Relaxed structures: I41/amd CaCrO4(100) on I41/amd GdVO4(100)

1 cell of CaCrO4(100) on 1 of GdVO4(100), with [001] along [001]; the film is strained by +1.0% and −0.8% in the plane and +0.2% along its normal. The learned potential PET-MAD placed the film on the substrate, for up to three pairs of terminations. DFT then relaxed up to 6 Å on each side of the interface, with the rest of the substrate held and the rest of the film rigid, and the same atoms of each slab alone.

The interface (10 Ca, 10 Cr, 12 Gd, 88 O and 12 V atoms), relaxed in r2SCAN+rVV10:
132
Lattice="6.3167 0 0 0 7.1589 0 0 0 51.84" pbc="T T F"
O 5.899 0 6.788
O 5.159 3.576 6.788
O 3.599 1.302 7.919
O 1.143 2.271 7.918
O 1.143 4.884 7.914
O 3.602 5.85 7.917
V 0.002 3.577 7.972
V 4.741 7.156 7.974
Gd 3.21 3.575 8.104
Gd 1.531 7.156 8.104
O 5.246 3.579 9.345
O 5.814 7.153 9.347
O 2.688 3.58 10.27
O 2.052 7.155 10.271
V 3.167 0 11.576
O 4.253 1.313 11.585
O 0.488 2.265 11.585
V 1.573 3.579 11.575
Gd 4.745 3.579 11.562
O 0.484 4.891 11.586
O 4.253 5.845 11.59
Gd 6.313 7.158 11.564
O 2.066 0 12.875
O 2.671 3.579 12.875
O 5.83 0 13.822
O 5.225 3.579 13.822
Gd 1.579 0 15.138
V 4.737 0 15.138
O 3.646 1.316 15.138
O 1.092 2.263 15.138
V 0 3.579 15.138
Gd 3.158 3.579 15.138
O 1.092 4.895 15.138
O 3.646 5.843 15.138
O 5.83 0 16.454
O 5.225 3.579 16.454
O 2.066 0 17.402
O 2.671 3.579 17.402
Gd 0 0 18.718
V 3.158 0 18.718
O 4.25 1.316 18.718
O 0.487 2.263 18.718
V 1.579 3.579 18.718
Gd 4.737 3.579 18.718
O 0.487 4.895 18.718
O 4.25 5.843 18.718
O 2.066 0 20.034
O 2.671 3.579 20.034
O 5.83 0 20.981
O 5.225 3.579 20.981
Gd 1.58 0 22.296
V 4.737 0 22.291
O 3.648 1.311 22.292
O 1.088 2.268 22.293
Gd 3.156 3.579 22.296
V 6.315 3.579 22.292
O 1.088 4.891 22.292
O 3.648 5.848 22.292
O 5.831 0 23.604
O 5.221 3.58 23.604
O 2.667 3.58 24.562
O 2.066 7.158 24.562
V 3.148 0 25.886
Gd 6.314 0 25.853
O 4.248 1.312 25.887
O 0.484 2.267 25.887
V 1.585 3.579 25.885
Gd 4.735 3.579 25.853
O 0.484 4.891 25.888
O 4.248 5.847 25.889
O 2.045 0.001 27.175
O 2.687 3.579 27.175
O 5.726 0.002 28.154
O 5.321 3.579 28.154
Ca 1.578 0.001 29.43
Ca 3.151 3.581 29.43
Cr 4.729 0.001 29.464
O 3.733 1.297 29.467
O 0.996 2.285 29.468
Cr 0 3.58 29.464
O 0.996 4.877 29.466
O 3.734 5.864 29.466
O 5.737 0.001 30.753
O 5.309 3.581 30.753
O 2.155 0.002 31.734
O 2.573 3.582 31.734
Cr 3.144 0.002 33.039
Ca 6.31 0.003 33.035
O 4.147 1.298 33.046
O 0.58 2.286 33.046
Cr 1.584 3.583 33.039
Ca 4.735 3.582 33.035
O 0.578 4.878 33.042
O 4.15 5.865 33.042
O 2.602 3.586 34.327
O 2.125 7.156 34.327
O 5.76 0.004 35.32
O 5.284 3.583 35.32
Ca 1.576 0.002 36.632
Cr 4.749 0.004 36.632
O 3.689 1.253 36.628
O 1.037 2.332 36.625
Ca 3.151 3.582 36.632
Cr 6.295 3.581 36.632
O 1.032 4.835 36.639
O 3.696 5.909 36.636
O 5.76 0.007 37.943
O 5.284 3.577 37.943
O 2.126 0.003 38.937
O 2.602 3.584 38.937
Cr 3.138 -0.001 40.223
Ca 6.29 0.001 40.246
O 4.137 1.298 40.222
O 0.595 2.283 40.222
Cr 1.592 3.582 40.224
Ca 4.756 3.581 40.248
O 0.586 4.875 40.217
O 4.141 5.864 40.209
O 2.591 3.587 41.527
O 2.141 7.151 41.526
O 5.369 3.576 42.531
O 5.676 7.146 42.531
Ca 3.208 3.569 43.748
Ca 1.519 7.151 43.747
O 3.676 1.284 43.914
O 1.052 2.276 43.909
Cr 0.025 3.571 43.869
O 1.048 4.868 43.926
O 3.683 5.851 43.922
Cr 4.705 7.149 43.869
O 5.311 3.564 45.099
O 5.736 7.155 45.1

The strained slab of I41/amd CaCrO4(100) alone (10 Ca, 10 Cr and 40 O atoms), relaxed in r2SCAN+rVV10:
60
Lattice="6.3167 0 0 0 7.1589 0 0 0 30.24" pbc="T T F"
O 5.309 3.573 6.653
O 5.728 7.157 6.653
O 3.67 1.292 7.843
O 1.049 2.28 7.846
O 1.048 4.872 7.839
O 3.672 5.859 7.841
Cr 0.02 3.576 7.886
Cr 4.699 7.156 7.886
Ca 3.208 3.576 7.998
Ca 1.511 7.155 7.998
O 5.362 3.578 9.222
O 5.675 7.155 9.222
O 2.134 0.001 10.226
O 2.587 3.583 10.226
Cr 3.134 0.002 11.529
Ca 6.287 0.003 11.503
O 4.135 1.301 11.536
O 0.585 2.286 11.538
Cr 1.586 3.584 11.528
Ca 4.75 3.583 11.503
O 0.582 4.88 11.533
O 4.138 5.865 11.537
O 2.121 0 12.815
O 2.598 3.589 12.815
O 5.756 0.007 13.808
O 5.28 3.585 13.809
Ca 1.572 0.005 15.12
Cr 4.745 0.006 15.12
O 3.685 1.255 15.116
O 1.033 2.334 15.113
Ca 3.147 3.584 15.12
Cr 6.291 3.584 15.12
O 1.028 4.837 15.128
O 3.692 5.912 15.124
O 5.756 0.009 16.432
O 5.28 3.579 16.432
O 2.122 0.006 17.426
O 2.598 3.586 17.425
Cr 3.134 0.002 18.711
Ca 6.286 0.003 18.735
O 4.133 1.3 18.711
O 0.591 2.285 18.71
Cr 1.588 3.584 18.713
Ca 4.752 3.583 18.737
O 0.582 4.878 18.706
O 4.138 5.866 18.698
O 2.587 3.59 20.015
O 2.137 7.154 20.015
O 5.365 3.578 21.02
O 5.672 7.148 21.019
Ca 3.204 3.572 22.236
Ca 1.515 7.153 22.236
O 3.672 1.286 22.403
O 1.048 2.278 22.398
Cr 0.021 3.573 22.357
O 1.044 4.87 22.415
O 3.678 5.854 22.411
Cr 4.7 7.151 22.357
O 5.306 3.566 23.588
O 5.732 7.157 23.588
